Relaxed structures: InCoF6

In InCoF6, every In atom was replaced by Al, Ga or Y. Each began in the structure of InCoF6, and the atoms and the lattice relaxed within its symmetry.

InCoF6 (R-3), spin-polarized, relaxed in PBEsol (VASP):
{"group": "R-3", "cell": {"a": 5.128, "c": 13.892}, "sites": [["Co", "3a", 0, 0, 0], ["F", "18f", 0.0186, 0.643, 0.7466], ["In", "3b", 0, 0, 0.5]]}

AlCoF6 (R-3), spin-polarized, relaxed in PBEsol (VASP):
{"group": "R-3", "cell": {"a": 4.954, "c": 12.897}, "sites": [["Al", "3b", 0, 0, 0.5], ["Co", "3a", 0, 0, 0], ["F", "18f", 0.0097, 0.4008, 0.2476]]}

GaCoF6 (R-3), spin-polarized, relaxed in PBEsol (VASP):
{"group": "R-3", "cell": {"a": 4.967, "c": 13.217}, "sites": [["Co", "3a", 0, 0, 0], ["F", "18f", 0.0007, 0.623, 0.2496], ["Ga", "3b", 0, 0, 0.5]]}

YCoF6 (R-3), spin-polarized, relaxed in PBEsol (VASP):
{"group": "R-3", "cell": {"a": 5.489, "c": 14.138}, "sites": [["Co", "3a", 0, 0, 0], ["F", "18f", 0.0234, 0.6028, 0.745], ["Y", "3b", 0, 0, 0.5]]}

YCoF6 (R-3), held on the lattice of InCoF6, spin-polarized, relaxed in r2SCAN (VASP):
{"group": "R-3", "cell": {"a": 5.063, "c": 13.943}, "sites": [["Co", "3a", 0, 0, 0], ["F", "18f", 0.0083, 0.6983, 0.9215], ["Y", "3b", 0, 0, 0.5]]}

YCoF6 (R-3), held on the lattice of InCoF6, spin-polarized, relaxed in PBEsol (VASP):
{"group": "R-3", "cell": {"a": 5.127, "c": 13.89}, "sites": [["Co", "3a", 0, 0, 0], ["F", "18f", 0.0017, 0.3039, 0.0789], ["Y", "3b", 0, 0, 0.5]]}
